Relaxed surfaces of TiP2 (Pnma)

Miller indices refer to the conventional cell with roughly a = 6.2 Å, b = 3.3 Å, c = 8.3 Å. A slab's termination, or an adsorbate's site, needn't be the most stable one. Unless it was free, the lattice is the bulk crystal's, which may come from another functional.

A (210) slab with CO added as an adsorbate (1 C, 1 O, 32 P and 16 Ti atoms), relaxed in RPBE with the first 24 atoms held:
50
Lattice="8.3318 0 0 0 9.1723 0 0 0 22.5533" pbc="T T F"
Ti 6.968 0.364 6.429
Ti 5.53 4.95 6.429
P 0.314 2.215 6.46
P 5.363 2.367 6.507
P 8.017 4.367 6.53
P 3.852 6.801 6.46
P 7.135 6.954 6.507
P 4.481 8.954 6.53
P 3.03 4.316 6.741
P 1.136 8.902 6.741
Ti 2.765 1.724 7.158
Ti 1.401 6.31 7.158
Ti 6.965 2.851 8.478
Ti 5.533 7.437 8.478
P 3.83 0.105 8.812
P 0.336 4.691 8.812
P 7.183 0.243 8.857
P 4.543 2.356 8.874
P 5.314 4.829 8.857
P 7.955 6.942 8.874
P 1.148 2.227 8.991
P 3.018 6.813 8.991
Ti 2.811 4.201 9.328
Ti 1.355 8.787 9.328
Ti 5.519 0.763 10.732
Ti 6.968 5.349 10.725
P 7.181 2.747 11.075
P 5.308 7.322 11.066
P 3.016 0.122 11.193
P 7.994 0.261 11.238
P 3.787 2.608 11.182
P 1.134 4.719 11.18
P 4.497 4.853 11.243
P 0.372 7.19 11.179
Ti 1.365 2.112 11.563
Ti 2.791 6.69 11.574
Ti 5.559 3.246 12.9
Ti 6.928 7.827 12.897
P 5.298 0.651 13.317
P 7.181 5.249 13.314
P 0.31 0.591 13.527
P 2.977 2.577 13.532
P 8.013 2.739 13.521
P 3.856 5.184 13.531
P 1.181 7.168 13.537
Ti 2.798 0.004 13.62
P 4.478 7.325 13.588
Ti 1.383 4.578 13.656
C 0.684 4.742 15.7
O 0.29 4.826 16.779

A (210) slab (40 P and 20 Ti atoms), relaxed in r2SCAN:
60
Lattice="8.2674 0 0 0 9.1008 0 0 0 24.7465" pbc="T T F"
Ti 6.906 0.383 7.646
Ti 5.495 4.933 7.646
P 0.318 2.213 7.66
P 5.319 2.374 7.719
P 3.816 6.763 7.66
P 7.082 6.925 7.719
P 7.973 4.345 7.787
P 4.428 8.895 7.787
P 3.016 4.317 8.006
P 1.118 8.867 8.006
Ti 2.736 1.737 8.407
Ti 1.398 6.287 8.407
Ti 6.916 2.837 9.681
Ti 5.485 7.387 9.681
P 7.128 0.25 10.037
P 5.273 4.801 10.037
P 3.798 0.111 10.052
P 4.505 2.347 10.079
P 0.336 4.661 10.052
P 7.896 6.898 10.079
P 1.142 2.24 10.24
P 2.992 6.791 10.24
Ti 2.783 4.193 10.576
Ti 1.351 8.743 10.576
Ti 5.503 0.733 11.919
Ti 6.898 5.284 11.919
P 3.798 2.578 12.318
P 7.139 2.697 12.26
P 0.336 7.129 12.318
P 5.262 7.248 12.26
P 7.931 0.272 12.429
P 4.47 4.822 12.429
P 3.005 0.153 12.487
P 1.129 4.703 12.487
Ti 1.369 2.117 12.827
Ti 2.765 6.667 12.827
Ti 5.485 3.208 14.171
Ti 6.916 7.758 14.171
P 5.276 0.61 14.506
P 7.126 5.16 14.506
P 0.372 0.503 14.668
P 2.995 2.6 14.71
P 7.932 2.739 14.695
P 3.762 5.053 14.668
P 1.139 7.15 14.71
P 4.47 7.29 14.695
Ti 2.782 0.014 15.066
Ti 1.352 4.564 15.066
Ti 6.869 1.113 16.34
Ti 5.532 5.664 16.34
P 5.252 3.084 16.74
P 7.149 7.634 16.74
P 1.185 0.476 17.028
P 0.294 3.056 16.959
P 2.948 5.026 17.028
P 3.839 7.606 16.959
P 4.452 0.638 17.086
Ti 2.772 2.468 17.101
P 7.949 5.188 17.086
Ti 1.362 7.018 17.101

A (210) slab (40 P and 20 Ti atoms), relaxed in r2SCAN:
60
Lattice="8.2674 0 0 0 9.1008 0 0 0 25.9972" pbc="T T F"
P 2.309 4.048 7.357
P 0.063 4.274 7.376
P 1.825 8.599 7.357
P 4.071 8.824 7.376
Ti 2.625 1.686 8.062
Ti 1.509 6.237 8.062
Ti 6.987 2.845 9.255
Ti 5.414 7.395 9.255
P 7.072 0.236 9.4
P 4.542 2.435 9.439
P 5.329 4.786 9.4
P 7.859 6.985 9.439
P 3.804 0.151 9.598
P 0.33 4.702 9.598
P 1.111 2.215 9.849
P 3.023 6.766 9.849
Ti 2.753 4.174 10.105
Ti 1.381 8.724 10.105
Ti 5.504 0.766 11.394
Ti 6.897 5.317 11.394
P 7.171 2.726 11.737
P 5.23 7.277 11.737
P 3.837 2.618 11.823
P 0.297 7.169 11.823
P 7.909 0.266 11.857
P 4.492 4.817 11.857
P 3.004 0.113 12.026
P 1.129 4.664 12.026
Ti 1.39 2.086 12.366
Ti 2.744 6.636 12.366
Ti 5.523 3.231 13.632
Ti 6.878 7.782 13.632
P 5.263 0.653 13.971
P 7.138 5.204 13.971
P 0.359 0.5 14.14
P 3.775 5.051 14.14
P 7.97 2.699 14.175
P 4.431 7.249 14.175
P 3.037 2.591 14.261
P 1.097 7.141 14.261
Ti 2.763 0 14.604
Ti 1.371 4.551 14.604
Ti 6.887 1.143 15.892
Ti 5.514 5.693 15.892
P 5.244 3.102 16.148
P 7.157 7.652 16.148
P 4.463 0.615 16.399
P 7.938 5.166 16.399
P 1.196 0.531 16.597
P 0.408 2.882 16.559
P 2.938 5.081 16.597
P 3.726 7.432 16.559
Ti 2.853 2.472 16.742
Ti 1.281 7.023 16.742
Ti 6.759 3.631 17.935
Ti 5.642 8.181 17.935
P 4.196 1.043 18.621
P 6.442 1.269 18.64
P 8.205 5.594 18.621
P 5.959 5.819 18.64

A (102) slab (24 P and 12 Ti atoms), relaxed in r2SCAN with the first 14 atoms held:
36
Lattice="3.3504 0 0 0 14.834 0 0 0 24.6681" pbc="T T F"
P 0.838 4.679 10.454
P 2.513 6.615 10.782
P 0.838 8.219 11.062
P 2.513 10.155 11.391
P 2.513 13.748 11.563
P 2.513 2.123 11.949
Ti 0.838 11.929 12.298
Ti 2.513 4.688 12.415
Ti 0.838 0.425 12.861
Ti 2.513 8.018 12.979
P 0.838 2.99 13.327
P 0.838 6.199 13.714
P 0.838 9.792 13.886
P 2.513 11.728 14.214
P 2.513 1.546 7.418
P 0.838 3.151 7.535
P 2.513 4.9 7.918
P 2.513 8.597 8.205
P 2.513 12.026 8.37
Ti 0.838 6.817 8.915
Ti 2.513 14.554 9.098
Ti 0.838 10.079 9.409
Ti 2.513 2.938 9.578
P 0.838 12.691 9.786
P 0.838 1.15 10.316
P 0.838 13.321 14.453
P 2.513 0.455 14.936
P 2.513 7.327 15.478
Ti 0.838 2.199 15.697
Ti 2.513 9.878 15.872
Ti 0.838 5.496 16.108
Ti 2.513 13.109 16.343
P 2.513 3.817 16.448
P 0.838 7.935 16.918
P 0.838 0.114 17.021
P 0.838 11.318 17.081

A (101) slab (24 P and 12 Ti atoms), relaxed in r2SCAN:
36
Lattice="3.3504 0 0 0 10.3089 0 0 0 29.0306" pbc="T T F"
P 2.513 5.384 7.4
Ti 0.838 3.665 7.714
P 0.838 1.134 8.253
P 2.513 8.397 8.663
Ti 0.838 6.392 9.088
P 2.513 2.543 9.176
Ti 2.513 0.285 10.116
P 0.838 4.112 10.059
P 0.838 8.636 10.265
P 2.513 5.757 10.921
Ti 2.513 3.206 11.723
P 0.838 1.248 11.808
P 2.513 9.063 12.244
Ti 0.838 7.143 12.379
P 0.838 4.595 13.192
P 2.513 1.664 13.725
Ti 0.838 10.058 14.001
P 2.513 6.28 14.119
P 0.838 7.707 14.911
Ti 2.513 3.93 15.029
P 0.838 2.014 15.305
P 2.513 9.393 15.839
Ti 2.513 6.845 16.652
P 0.838 4.924 16.786
P 2.513 2.431 17.222
Ti 0.838 0.472 17.307
P 0.838 8.231 18.11
P 2.513 5.351 18.765
Ti 0.838 3.394 18.915
P 2.513 9.875 18.971
P 0.838 1.135 19.854
Ti 2.513 7.595 19.943
P 0.838 5.59 20.367
P 2.513 2.545 20.778
Ti 2.513 0.014 21.316
P 0.838 8.603 21.63

A (011) slab (32 P and 16 Ti atoms), relaxed in r2SCAN:
48
Lattice="6.1583 0 0 0 8.9205 0 0 0 26.4221" pbc="T T F"
P 2.334 4.362 7.478
P 0.745 8.823 7.478
P 3.902 1.191 7.921
P 5.335 5.651 7.921
Ti 1.519 2.206 8.45
Ti 1.56 6.667 8.45
Ti 4.39 3.521 8.9
Ti 4.848 7.981 8.9
P 2.374 0.002 9.107
P 0.705 4.463 9.107
P 5.574 1.421 9.636
P 3.664 5.882 9.636
P 2.497 3.112 10.525
P 0.582 7.572 10.525
P 5.383 4.45 11.041
P 3.855 8.91 11.041
Ti 1.466 0.966 11.432
Ti 1.613 5.426 11.432
Ti 4.507 2.247 11.925
Ti 4.73 6.707 11.925
P 0.734 3.213 12.294
P 2.345 7.673 12.294
P 5.613 0.12 12.822
P 3.625 4.581 12.822
P 2.533 1.823 13.601
P 0.546 6.283 13.601
P 5.424 3.191 14.128
P 3.813 7.651 14.128
Ti 1.651 4.157 14.498
Ti 1.428 8.617 14.498
Ti 4.545 0.977 14.99
Ti 4.692 5.438 14.99
P 0.775 1.954 15.382
P 2.304 6.414 15.382
P 3.661 3.292 15.897
P 5.576 7.752 15.897
P 2.495 0.522 16.786
P 0.585 4.982 16.786
P 5.453 1.941 17.315
P 3.784 6.401 17.315
Ti 1.769 2.883 17.522
Ti 1.31 7.343 17.522
Ti 4.64 4.197 17.972
Ti 4.598 8.658 17.972
P 0.823 0.753 18.501
P 2.256 5.213 18.501
P 3.825 2.041 18.944
P 5.413 6.502 18.944
